Relaxed structures from a DFT study of these cases:
- WCl5 adsorbed on a full inhibitor layer of aniline (bound by aniline + OH* → C6H6N* + H2O; 4.5 per nm²) on amorphous Al2O3 with 7.2 OH per nm²
- the reaction [C6H6N]* + WCl5 → Cl* + [C6H6N]WCl4 at a full inhibitor layer of aniline (bound by aniline + OH* → C6H6N* + H2O; 4.5 per nm²) on amorphous Al2O3 with 7.2 OH per nm²
- the reaction O-H* + WCl5 → O-WCl4* + HCl at a full inhibitor layer of aniline (bound by aniline + OH* → C6H6N* + H2O; 4.5 per nm²) on amorphous Al2O3 with 7.2 OH per nm²
- WCl5 adsorbed on a full inhibitor layer of aniline (bound by aniline + OH* → C6H6N* + H2O; 4.5 per nm²), less one molecule per cell, on amorphous Al2O3 with 7.2 OH per nm²
- the reaction [C6H6N]* + WCl5 → Cl* + [C6H6N]WCl4 at a full inhibitor layer of aniline (bound by aniline + OH* → C6H6N* + H2O; 4.5 per nm²), less one molecule per cell, on amorphous Al2O3 with 7.2 OH per nm²
- the reaction O-H* + WCl5 → O-WCl4* + HCl at a full inhibitor layer of aniline (bound by aniline + OH* → C6H6N* + H2O; 4.5 per nm²), less one molecule per cell, on amorphous Al2O3 with 7.2 OH per nm²

They can include metastable forms and reference structures, such as a clean host or a free molecule. Learned potentials proposed many of the starting structures, and made any amorphous part.

A slab (Al36C30Cl5H39N5O56W, net moment 1 μB), relaxed in r2SCAN+rVV10 with the first 52 atoms held:
172
Lattice="10.3634 0 0 -0.0736 10.699 0 0 0 32.5" pbc="T T F"
H 0.559 4.656 6
H 9.607 0.713 6.199
H 5.632 10.403 6.731
O 0.467 5.129 6.829
O 9.748 10.666 6.761
H 9.216 6.821 7.071
O 5.081 10.394 7.52
H 5.85 3.325 7.611
H 1.074 0.032 7.696
O 8.667 6.339 7.703
O 9.895 2.857 7.856
O 7.309 9.059 7.923
O 7.394 1.112 8.008
O 5.21 2.731 8.013
O 2.407 3.369 8.13
Al 9.449 4.684 8.081
Al 1.776 5.05 8.104
O 2.843 6.349 8.106
Al 8.641 10.293 8.097
O 1.708 0.529 8.281
Al 1.059 2.227 8.485
Al 5.694 1.061 8.626
O 7.882 4.029 8.639
O 9.609 8.793 8.656
Al 8.473 2.212 8.85
Al 5.698 9.097 8.78
Al 8.071 7.672 8.858
O 3.776 9.044 9.201
Al 3.864 3.176 9.336
O 0.419 4.942 9.326
O 9.387 0.712 9.424
Al 3.141 7.388 9.432
O 4.031 1.361 9.509
O 6.329 7.542 9.528
Al 2.936 10.63 9.5
O 5.972 10.427 9.972
Al 6.879 4.149 10.114
O 0.801 2.328 10.245
O 5.134 4.168 10.174
Al 10.305 8.272 10.16
O 1.593 7.613 10.329
O 9.011 7.104 10.36
O 7.605 2.534 10.503
O 2.728 4.054 10.619
Al 0.226 0.58 10.739
O 4.096 6.629 10.674
Al 0.954 4.024 10.781
O 1.936 10.629 10.955
O 7.274 5.504 11.122
Al 5.875 6.843 11.183
O 9.971 9.604 11.252
Al 4.009 4.947 11.604
Al 5.866 10.11 11.639
Al 8.895 5.932 11.712
O 10.072 4.553 11.956
Al 7.997 1.804 12.089
Al 1.993 7.284 12.083
O 9.721 1.313 12.207
O 6.366 8.458 12.215
O 4.38 10.555 12.51
O 6.871 0.528 12.594
O 2.492 5.663 12.568
O 5.243 5.955 12.613
O 0.287 7.428 12.665
Al 2.541 10.396 12.685
O 4.47 3.584 12.785
Al 10.096 9.124 12.903
O 7.571 3.109 13.15
O 2.744 8.546 13.07
O 2.314 1.419 13.331
O 8.636 5.926 13.515
O 0.872 10.24 13.532
Al 0.359 1.224 13.726
Al 3.512 2.54 13.81
Al 5.989 3.377 13.751
Al 9.738 4.35 13.826
Al 7.094 8.553 13.902
Al 5.406 0.236 14.029
O 8.84 8.579 13.975
Al 2.283 5.408 14.299
Al 5.161 6.177 14.31
O 0.265 2.892 14.362
O 5.088 1.919 14.495
O 0.584 5.518 14.542
Al 9.968 7.036 14.476
H 1.647 3.361 14.837
O 2.611 3.732 14.797
O 6.508 7.171 14.791
O 6.029 4.729 14.911
O 3.519 6.58 14.868
O 3.993 9.911 14.924
O 6.673 10.036 14.851
O 9.397 0.89 14.97
Al 2.877 8.336 14.951
Al 7.651 5.606 15.095
O 1.025 8.046 15.165
O 8.659 4.131 15.304
Al 8.105 0.051 15.823
Al 9.305 2.547 15.811
H 4.094 9.921 15.895
H 6.782 2.132 16.046
H 2.013 1.509 16.1
N 8.872 6.726 16.079
H 0.948 8.096 16.129
H 8.484 7.647 16.313
N 7.551 1.732 16.58
N 2.951 8.58 16.853
H 4.638 6.485 17.027
N 8.75 9.597 17.03
H 1.032 6.272 17.093
H 9.763 9.65 17.069
H 4.012 0.622 17.236
C 2.041 1.464 17.185
H 2.452 9.417 17.153
N 10.29 2.667 17.349
C 9.258 6.143 17.347
H 5.382 2.981 17.521
H 6.174 9.332 17.609
C 0.216 5.994 17.75
C 3.156 0.939 17.824
C 0.983 2.026 17.934
H 7.2 5.885 17.91
C 7.214 1.941 17.96
C 4.161 6.761 17.958
C 3.268 7.845 17.985
H 9.767 3.168 18.063
C 8.237 5.736 18.206
C 6.044 2.616 18.303
C 8.226 9.205 18.262
C 6.841 9.132 18.446
H 8.954 0.945 18.731
C 8.047 1.476 18.978
C 0.511 5.458 19
H 5.209 5.27 19.063
C 4.488 6.076 19.117
C 3.228 0.85 19.209
C 2.717 8.191 19.237
H 10.138 8.937 19.208
C 1.075 1.929 19.342
H 1.547 5.347 19.299
C 9.062 8.903 19.344
H 2.032 9.03 19.29
C 8.526 5.195 19.448
C 5.703 2.797 19.639
H 4.103 0.432 19.687
C 6.313 8.815 19.688
C 9.852 5.057 19.849
H 5.239 8.78 19.813
H 0.268 2.336 19.941
H 4.769 3.287 19.884
C 2.159 1.336 19.96
H 7.72 4.881 20.101
C 7.709 1.672 20.309
C 3.945 6.436 20.347
C 3.056 7.506 20.393
C 6.533 2.33 20.649
C 8.526 8.567 20.577
H 10.079 4.629 20.817
C 7.147 8.53 20.762
H 2.176 1.269 21.041
H 8.366 1.288 21.081
H 4.231 5.914 21.251
H 2.627 7.815 21.339
H 9.194 8.334 21.399
H 6.265 2.472 21.689
H 6.726 8.273 21.727
Cl 3.517 3.417 22.522
Cl 0.742 6.152 22.957
Cl 0.41 2.975 23.087
W 2.019 4.506 23.801
Cl 3.649 6.086 24.268
Cl 1.767 3.945 25.93

A slab (Al36C30Cl5H39N5O56W, net moment 1 μB), relaxed in r2SCAN+rVV10 with the first 52 atoms held:
172
Lattice="10.3634 0 0 -0.0736 10.699 0 0 0 32.5" pbc="T T F"
H 0.559 4.656 6
H 9.607 0.713 6.199
H 5.632 10.403 6.731
O 0.467 5.129 6.829
O 9.748 10.666 6.761
H 9.216 6.821 7.071
O 5.081 10.394 7.52
H 5.85 3.325 7.611
H 1.074 0.032 7.696
O 8.667 6.339 7.703
O 9.895 2.857 7.856
O 7.309 9.059 7.923
O 7.394 1.112 8.008
O 5.21 2.731 8.013
O 2.407 3.369 8.13
Al 9.449 4.684 8.081
Al 1.776 5.05 8.104
O 2.843 6.349 8.106
Al 8.641 10.293 8.097
O 1.708 0.529 8.281
Al 1.059 2.227 8.485
Al 5.694 1.061 8.626
O 7.882 4.029 8.639
O 9.609 8.793 8.656
Al 8.473 2.212 8.85
Al 5.698 9.097 8.78
Al 8.071 7.672 8.858
O 3.776 9.044 9.201
Al 3.864 3.176 9.336
O 0.419 4.942 9.326
O 9.387 0.712 9.424
Al 3.141 7.388 9.432
O 4.031 1.361 9.509
O 6.329 7.542 9.528
Al 2.936 10.63 9.5
O 5.972 10.427 9.972
Al 6.879 4.149 10.114
O 0.801 2.328 10.245
O 5.134 4.168 10.174
Al 10.305 8.272 10.16
O 1.593 7.613 10.329
O 9.011 7.104 10.36
O 7.605 2.534 10.503
O 2.728 4.054 10.619
Al 0.226 0.58 10.739
O 4.096 6.629 10.674
Al 0.954 4.024 10.781
O 1.936 10.629 10.955
O 7.274 5.504 11.122
Al 5.875 6.843 11.183
O 9.971 9.604 11.252
Al 4.009 4.947 11.604
Al 5.867 10.11 11.639
Al 8.894 5.931 11.711
O 10.071 4.55 11.955
Al 7.997 1.805 12.089
Al 1.994 7.285 12.083
O 9.721 1.314 12.207
O 6.367 8.458 12.215
O 4.379 10.558 12.505
O 6.871 0.529 12.593
O 2.493 5.663 12.566
O 5.243 5.956 12.614
O 0.286 7.429 12.663
Al 2.541 10.398 12.684
O 4.47 3.584 12.784
Al 10.096 9.126 12.903
O 7.571 3.111 13.148
O 2.744 8.547 13.069
O 2.312 1.422 13.327
O 8.634 5.925 13.514
O 0.872 10.242 13.532
Al 0.358 1.223 13.727
Al 3.511 2.541 13.809
Al 5.989 3.377 13.751
Al 9.737 4.347 13.825
Al 7.093 8.552 13.902
Al 5.403 0.237 14.027
O 8.84 8.579 13.975
Al 2.283 5.409 14.297
Al 5.161 6.177 14.312
O 0.264 2.889 14.367
O 5.087 1.92 14.493
O 0.582 5.518 14.533
Al 9.967 7.036 14.47
H 1.648 3.362 14.842
O 2.611 3.734 14.796
O 6.511 7.169 14.793
O 6.671 10.036 14.849
O 6.029 4.727 14.911
O 3.519 6.581 14.869
O 3.992 9.916 14.917
O 9.392 0.887 14.969
Al 2.88 8.34 14.952
Al 7.652 5.601 15.095
O 1.027 8.047 15.163
O 8.659 4.126 15.303
Al 8.096 0.055 15.822
Al 9.308 2.545 15.815
H 4.093 9.917 15.89
H 6.777 2.141 16.043
H 2.011 1.508 16.105
N 8.875 6.715 16.08
H 0.947 8.102 16.127
H 8.477 7.628 16.326
N 7.543 1.736 16.578
N 2.972 8.596 16.851
H 1.074 6.268 16.97
H 4.691 6.528 17.043
N 8.733 9.593 17.033
H 9.746 9.647 17.076
H 4.024 0.642 17.232
C 2.044 1.464 17.19
H 2.468 9.429 17.151
C 9.317 6.135 17.331
N 10.279 2.64 17.361
H 5.405 3.047 17.518
H 6.157 9.287 17.602
C 0.293 5.994 17.668
C 3.168 0.952 17.823
C 0.982 2.011 17.941
C 7.203 1.947 17.957
H 7.291 5.839 17.989
C 4.18 6.778 17.964
C 3.274 7.851 17.984
H 9.75 3.13 18.078
C 8.343 5.715 18.238
C 6.05 2.652 18.3
C 8.21 9.203 18.263
C 6.823 9.115 18.446
H 8.919 0.91 18.729
C 0.656 5.474 18.905
C 8.017 1.45 18.977
H 5.201 5.267 19.067
H 1.706 5.369 19.148
C 4.474 6.068 19.118
C 3.253 0.873 19.209
C 2.695 8.175 19.227
H 10.125 8.966 19.215
C 1.083 1.919 19.349
H 2.01 9.016 19.278
C 9.048 8.927 19.353
C 8.702 5.192 19.471
C 5.699 2.815 19.636
H 4.136 0.467 19.682
C 6.297 8.829 19.695
C 10.047 5.085 19.814
H 5.223 8.785 19.821
H 0.271 2.315 19.949
H 4.774 3.322 19.882
C 2.186 1.354 19.963
H 7.93 4.868 20.157
C 7.662 1.619 20.306
C 3.879 6.388 20.333
C 2.991 7.46 20.376
C 6.497 2.297 20.646
C 8.516 8.626 20.594
H -0.028 4.695 20.781
C 7.135 8.592 20.779
H 2.221 1.302 21.046
H 8.293 1.194 21.078
H 4.106 5.82 21.228
H 2.514 7.735 21.31
H 9.18 8.42 21.425
H 6.209 2.404 21.685
H 6.719 8.382 21.756
Cl 6.728 5.498 22.651
Cl 9.692 3.07 23.035
Cl 9.781 6.262 23.339
W 8.297 4.58 23.949
Cl 6.847 2.854 24.497
Cl 8.571 5.082 26.103

A slab (Al36C30Cl5H39N5O56W, net moment 1 μB), relaxed in r2SCAN+rVV10 with the first 52 atoms held:
172
Lattice="10.3634 0 0 -0.0736 10.699 0 0 0 32.5" pbc="T T F"
H 0.559 4.656 6
H 9.607 0.713 6.199
H 5.632 10.403 6.731
O 0.467 5.129 6.829
O 9.748 10.666 6.761
H 9.216 6.821 7.071
O 5.081 10.394 7.52
H 5.85 3.325 7.611
H 1.074 0.032 7.696
O 8.667 6.339 7.703
O 9.895 2.857 7.856
O 7.309 9.059 7.923
O 7.394 1.112 8.008
O 5.21 2.731 8.013
O 2.407 3.369 8.13
Al 9.449 4.684 8.081
Al 1.776 5.05 8.104
O 2.843 6.349 8.106
Al 8.641 10.293 8.097
O 1.708 0.529 8.281
Al 1.059 2.227 8.485
Al 5.694 1.061 8.626
O 7.882 4.029 8.639
O 9.609 8.793 8.656
Al 8.473 2.212 8.85
Al 5.698 9.097 8.78
Al 8.071 7.672 8.858
O 3.776 9.044 9.201
Al 3.864 3.176 9.336
O 0.419 4.942 9.326
O 9.387 0.712 9.424
Al 3.141 7.388 9.432
O 4.031 1.361 9.509
O 6.329 7.542 9.528
Al 2.936 10.63 9.5
O 5.972 10.427 9.972
Al 6.879 4.149 10.114
O 0.801 2.328 10.245
O 5.134 4.168 10.174
Al 10.305 8.272 10.16
O 1.593 7.613 10.329
O 9.011 7.104 10.36
O 7.605 2.534 10.503
O 2.728 4.054 10.619
Al 0.226 0.58 10.739
O 4.096 6.629 10.674
Al 0.954 4.024 10.781
O 1.936 10.629 10.955
O 7.274 5.504 11.122
Al 5.875 6.843 11.183
O 9.971 9.604 11.252
Al 4.009 4.947 11.604
Al 5.867 10.111 11.639
Al 8.895 5.932 11.712
O 10.069 4.549 11.955
Al 7.998 1.805 12.089
Al 1.993 7.283 12.081
O 9.721 1.314 12.207
O 6.367 8.459 12.217
O 4.379 10.56 12.504
O 6.87 0.532 12.592
O 2.493 5.663 12.567
O 5.243 5.957 12.615
O 0.282 7.424 12.658
Al 2.542 10.398 12.682
O 4.473 3.583 12.783
Al 10.097 9.123 12.903
O 7.575 3.112 13.15
O 2.743 8.546 13.064
O 2.311 1.422 13.327
O 8.632 5.921 13.516
O 0.873 10.24 13.53
Al 0.358 1.22 13.727
Al 3.513 2.54 13.808
Al 5.991 3.376 13.751
Al 9.73 4.342 13.824
Al 7.093 8.552 13.905
Al 5.407 0.238 14.025
O 8.84 8.575 13.973
Al 2.28 5.411 14.298
Al 5.161 6.178 14.313
O 0.261 2.886 14.369
O 5.089 1.92 14.492
O 0.579 5.514 14.532
Al 9.964 7.031 14.469
H 1.651 3.363 14.842
O 2.612 3.735 14.792
O 6.51 7.169 14.795
O 6.674 10.039 14.849
O 6.028 4.727 14.912
O 3.518 6.582 14.871
Al 2.877 8.341 14.945
O 3.998 9.909 14.912
O 9.39 0.882 14.971
Al 7.652 5.6 15.099
O 1.023 8.043 15.151
O 8.658 4.122 15.309
Al 8.098 0.05 15.831
Al 9.315 2.541 15.815
H 4.093 9.916 15.885
H 2.022 1.521 16.059
H 6.782 2.141 16.065
N 8.876 6.715 16.083
H 0.941 8.12 16.114
H 8.486 7.631 16.332
N 7.549 1.733 16.596
N 2.948 8.615 16.843
H 1.074 6.297 16.986
N 8.714 9.574 17.041
H 4.072 0.694 17.142
C 2.074 1.47 17.142
H 4.638 6.53 17.086
H 2.454 9.461 17.125
H 9.726 9.624 17.11
C 9.317 6.125 17.329
N 10.296 2.614 17.356
H 5.427 3.059 17.55
H 6.123 9.294 17.55
C 0.294 5.993 17.671
C 3.22 0.977 17.752
C 1.015 1.991 17.914
C 7.223 1.952 17.976
H 7.292 5.796 17.973
C 4.12 6.802 17.997
C 3.224 7.882 17.989
H 9.771 3.088 18.086
C 8.345 5.676 18.223
C 6.08 2.668 18.327
C 8.156 9.215 18.269
C 6.765 9.147 18.417
H 8.939 0.907 18.736
C 0.658 5.439 18.893
C 8.045 1.457 18.99
C 3.328 0.884 19.134
H 1.708 5.339 19.138
H 5.128 5.313 19.142
C 4.401 6.116 19.17
C 2.629 8.232 19.217
H 1.948 9.077 19.244
C 1.137 1.881 19.319
H 10.042 8.976 19.277
C 8.704 5.111 19.437
C 8.961 8.96 19.387
H 4.226 0.492 19.59
C 5.745 2.843 19.666
C 6.202 8.912 19.662
C 10.049 5 19.779
H 5.125 8.881 19.76
C 2.261 1.331 19.909
H 0.327 2.251 19.938
H 4.824 3.354 19.919
H 7.936 4.744 20.106
C 7.712 1.643 20.322
C 3.797 6.466 20.373
C 2.912 7.54 20.383
C 8.391 8.718 20.626
C 6.556 2.332 20.671
H -0.031 4.558 20.726
C 7.007 8.716 20.778
H 2.311 1.262 20.991
H 8.353 1.229 21.09
H 4.014 5.921 21.282
H 2.432 7.842 21.308
H 9.032 8.549 21.484
H 6.287 2.458 21.713
H 6.564 8.559 21.754
Cl 6.692 5.583 22.462
Cl 0.132 6.4 23.029
Cl 9.084 3.514 23.102
W 8.502 5.669 23.763
Cl 7.963 7.834 24.389
Cl 8.468 5.019 25.898

A slab (Al36C30Cl5H39N5O56W, net moment 1 μB), relaxed in r2SCAN+rVV10 with the first 52 atoms held:
172
Lattice="10.3634 0 0 -0.0736 10.699 0 0 0 32.5" pbc="T T F"
H 0.559 4.656 6
H 9.607 0.713 6.199
H 5.632 10.403 6.731
O 0.467 5.129 6.829
O 9.748 10.666 6.761
H 9.216 6.821 7.071
O 5.081 10.394 7.52
H 5.85 3.325 7.611
H 1.074 0.032 7.696
O 8.667 6.339 7.703
O 9.895 2.857 7.856
O 7.309 9.059 7.923
O 7.394 1.112 8.008
O 5.21 2.731 8.013
O 2.407 3.369 8.13
Al 9.449 4.684 8.081
Al 1.776 5.05 8.104
O 2.843 6.349 8.106
Al 8.641 10.293 8.097
O 1.708 0.529 8.281
Al 1.059 2.227 8.485
Al 5.694 1.061 8.626
O 7.882 4.029 8.639
O 9.609 8.793 8.656
Al 8.473 2.212 8.85
Al 5.698 9.097 8.78
Al 8.071 7.672 8.858
O 3.776 9.044 9.201
Al 3.864 3.176 9.336
O 0.419 4.942 9.326
O 9.387 0.712 9.424
Al 3.141 7.388 9.432
O 4.031 1.361 9.509
O 6.329 7.542 9.528
Al 2.936 10.63 9.5
O 5.972 10.427 9.972
Al 6.879 4.149 10.114
O 0.801 2.328 10.245
O 5.134 4.168 10.174
Al 10.305 8.272 10.16
O 1.593 7.613 10.329
O 9.011 7.104 10.36
O 7.605 2.534 10.503
O 2.728 4.054 10.619
Al 0.226 0.58 10.739
O 4.096 6.629 10.674
Al 0.954 4.024 10.781
O 1.936 10.629 10.955
O 7.274 5.504 11.122
Al 5.875 6.843 11.183
O 9.971 9.604 11.252
Al 4.009 4.947 11.604
Al 5.863 10.108 11.639
Al 8.9 5.931 11.713
O 10.068 4.539 11.955
Al 7.994 1.803 12.09
Al 1.991 7.275 12.065
O 9.718 1.315 12.207
O 6.371 8.463 12.221
O 4.383 10.561 12.519
O 6.868 0.526 12.599
O 2.5 5.666 12.568
O 5.235 5.968 12.626
O 0.275 7.401 12.623
Al 2.541 10.423 12.668
O 4.477 3.579 12.778
Al 10.115 9.107 12.903
O 2.732 8.562 13.027
O 7.574 3.113 13.144
O 2.318 1.425 13.335
O 8.633 5.907 13.518
O 0.872 10.249 13.53
Al 0.33 1.216 13.739
Al 5.993 3.386 13.746
Al 3.524 2.537 13.812
Al 9.725 4.327 13.825
Al 7.113 8.553 13.909
Al 5.449 0.231 14.028
O 8.856 8.552 13.966
Al 2.286 5.42 14.3
Al 5.164 6.2 14.334
O 0.258 2.876 14.388
Al 9.952 7.005 14.443
O 5.101 1.912 14.492
O 0.583 5.502 14.519
O 2.63 3.747 14.788
O 6.544 7.164 14.791
H 1.678 3.371 14.859
O 6.019 4.732 14.91
O 3.507 6.621 14.874
Al 2.845 8.368 14.871
O 4.057 9.833 14.93
O 6.717 10.035 14.868
O 9.352 0.878 14.975
Al 7.649 5.597 15.118
O 1.002 8.052 15.066
O 8.644 4.109 15.305
Al 9.301 2.533 15.819
Al 8.102 0.02 15.928
H 4.155 9.928 15.895
H 6.806 2.08 15.964
H 0.817 8.344 15.972
H 1.948 1.568 16.065
N 8.922 6.656 16.104
H 8.581 7.581 16.391
N 7.532 1.734 16.591
H 9.958 9.945 16.604
H 1.194 6.55 16.854
N 9.066 9.611 16.975
H 4.095 0.944 17.07
C 2.105 1.713 17.13
Cl 2.709 8.728 17.125
H 5.642 3.522 17.168
C 9.507 6.068 17.297
N 10.23 2.626 17.392
C 0.503 6.148 17.576
C 3.301 1.32 17.703
C 1.067 2.247 17.917
C 7.136 2.158 17.896
Cl 5.352 6.719 17.92
C 6.139 3.12 18.045
H 7.61 5.391 18.048
Cl 5.849 9.887 18.035
H 9.66 3.045 18.121
C 8.672 5.485 18.246
C 9.321 9.358 18.338
H 0.673 10.637 18.333
H 7.837 7.832 18.647
C 1.001 5.754 18.81
H 8.531 0.892 18.943
C 0.069 9.97 18.931
C 7.755 1.641 19.038
H 2.066 5.843 18.996
C 3.512 1.399 19.075
C 8.595 8.455 19.129
C 1.3 2.33 19.308
C 5.763 3.554 19.31
H 4.969 4.284 19.401
H 3.073 8.181 19.372
H 4.449 1.078 19.508
C 9.165 5.089 19.482
W 5.581 8.278 19.689
C 0.148 5.253 19.782
C 2.492 1.918 19.868
H 0.494 2.683 19.939
N 3.751 8.299 20.133
H 8.48 4.676 20.213
C 0.417 9.741 20.248
C 7.383 2.092 20.299
C 6.386 3.047 20.444
C 8.977 8.196 20.444
H 1.268 10.267 20.659
H 0.529 4.977 20.757
H 2.625 1.987 20.944
Cl 6.107 6.493 21.034
H 8.433 7.46 21.017
C 10.05 8.851 21.024
H 7.878 1.677 21.168
H 2.833 6.094 21.224
Cl 6.186 9.828 21.271
H 6.091 3.392 21.429
C 3.185 8.198 21.441
C 2.732 6.955 21.875
H 3.453 10.267 21.915
H -0.032 8.647 22.05
C 3.093 9.31 22.27
C 2.177 6.829 23.14
H 1.827 5.861 23.477
C 2.532 9.176 23.532
C 2.074 7.939 23.971
H 2.451 10.045 24.175
H 1.639 7.84 24.958

A slab (Al36C24Cl5H34N4O57W, net moment 1 μB), relaxed in r2SCAN+rVV10 with the first 52 atoms held:
161
Lattice="10.3634 0 0 -0.0736 10.699 0 0 0 32.5" pbc="T T F"
H 0.559 4.656 6
H 9.607 0.713 6.199
H 5.632 10.403 6.731
O 0.467 5.129 6.829
O 9.748 10.666 6.761
H 9.216 6.821 7.071
O 5.081 10.394 7.52
H 5.85 3.325 7.611
H 1.074 0.032 7.696
O 8.667 6.339 7.703
O 9.895 2.857 7.856
O 7.309 9.059 7.923
O 7.394 1.112 8.008
O 5.21 2.731 8.013
O 2.407 3.369 8.13
Al 9.449 4.684 8.081
Al 1.776 5.05 8.104
O 2.843 6.349 8.106
Al 8.641 10.293 8.097
O 1.708 0.529 8.281
Al 1.059 2.227 8.485
Al 5.694 1.061 8.626
O 7.882 4.029 8.639
O 9.609 8.793 8.656
Al 8.473 2.212 8.85
Al 5.698 9.097 8.78
Al 8.071 7.672 8.858
O 3.776 9.044 9.201
Al 3.864 3.176 9.336
O 0.419 4.942 9.326
O 9.387 0.712 9.424
Al 3.141 7.388 9.432
O 4.031 1.361 9.509
O 6.329 7.542 9.528
Al 2.936 10.63 9.5
O 5.972 10.427 9.972
Al 6.879 4.149 10.114
O 0.801 2.328 10.245
O 5.134 4.168 10.174
Al 10.305 8.272 10.16
O 1.593 7.613 10.329
O 9.011 7.104 10.36
O 7.605 2.534 10.503
O 2.728 4.054 10.619
Al 0.226 0.58 10.739
O 4.096 6.629 10.674
Al 0.954 4.024 10.781
O 1.936 10.629 10.955
O 7.274 5.504 11.122
Al 5.875 6.843 11.183
O 9.971 9.604 11.252
Al 4.009 4.947 11.604
Al 5.861 10.111 11.64
Al 8.897 5.924 11.71
O 10.065 4.537 11.956
Al 8.003 1.805 12.089
Al 1.998 7.28 12.084
O 9.724 1.307 12.219
O 6.359 8.456 12.214
O 4.372 10.554 12.515
O 6.861 0.542 12.583
O 2.482 5.653 12.562
O 5.252 5.949 12.608
O 0.284 7.424 12.655
Al 2.533 10.397 12.681
O 4.478 3.582 12.779
Al 10.103 9.126 12.897
O 2.732 8.553 13.073
O 7.6 3.108 13.168
O 2.31 1.418 13.339
O 8.627 5.91 13.514
O 0.874 10.236 13.538
Al 6.002 3.388 13.74
Al 0.352 1.211 13.75
Al 3.516 2.539 13.802
Al 9.711 4.332 13.838
Al 7.098 8.537 13.896
O 8.839 8.589 13.945
Al 5.405 0.229 14.026
Al 2.268 5.413 14.305
Al 5.169 6.177 14.307
O 0.232 2.874 14.4
Al 9.963 7.03 14.442
O 5.094 1.918 14.481
O 0.565 5.503 14.529
O 2.617 3.731 14.794
O 3.527 6.577 14.813
O 6.519 7.164 14.808
O 6.679 10.026 14.824
H 1.667 3.361 14.874
O 6.044 4.732 14.906
O 9.404 0.854 15.01
Al 2.873 8.327 14.959
O 4.044 9.866 14.952
Al 7.67 5.633 15.123
O 1.007 8.007 15.18
O 8.651 4.145 15.356
H 6.787 2.043 15.808
Al 9.293 2.538 15.829
Al 8.032 10.691 15.82
O 8.89 6.742 15.935
H 4.286 9.813 15.892
H 1.918 1.551 16.11
H 0.906 7.973 16.147
H 8.643 7.59 16.37
N 7.469 1.701 16.482
N 3.057 8.421 16.845
H 5.369 3.268 16.92
H 3.622 5.794 17.041
N 8.576 9.426 17.036
H 6.014 8.676 17.067
H 3.925 0.609 17.155
C 1.94 1.403 17.185
H 2.813 9.34 17.21
H 9.551 9.542 17.303
N 10.165 2.547 17.435
C 2.777 6.113 17.638
C 6.939 2.042 17.748
C 2.44 7.479 17.678
C 3.066 0.846 17.775
C 5.808 2.874 17.831
C 0.867 1.867 17.973
C 6.45 8.802 18.054
H 9.63 2.991 18.174
C 7.803 9.136 18.181
H 2.328 4.128 18.302
C 2.07 5.18 18.383
C 1.414 7.862 18.565
H 1.183 8.922 18.66
H 8.405 0.944 18.868
C 7.522 1.564 18.921
C 3.15 0.648 19.148
C 5.242 3.163 19.051
H 4.363 3.792 19.11
H 4.621 8.336 19.058
C 1.044 5.571 19.234
C 5.664 8.601 19.184
C 0.739 6.923 19.337
C 0.961 1.65 19.364
Cl 7.691 5.242 19.438
C 8.356 9.207 19.465
H 4.037 0.211 19.588
H 9.403 9.472 19.576
H 0.509 4.84 19.828
C 2.073 1.05 19.933
H 0.148 1.99 19.996
H -0.04 7.248 20.018
C 6.93 1.827 20.148
C 5.791 2.639 20.23
C 6.21 8.724 20.456
C 7.564 9.014 20.586
H 2.104 0.908 21.008
H 7.342 1.374 21.041
H 5.208 2.684 21.139
H 5.596 8.569 21.333
Cl 5.088 5.587 21.454
W 7.187 4.615 21.558
H 8.009 9.1 21.57
Cl 9.29 3.589 21.716
Cl 7.985 6.371 22.712
Cl 6.515 3.265 23.267
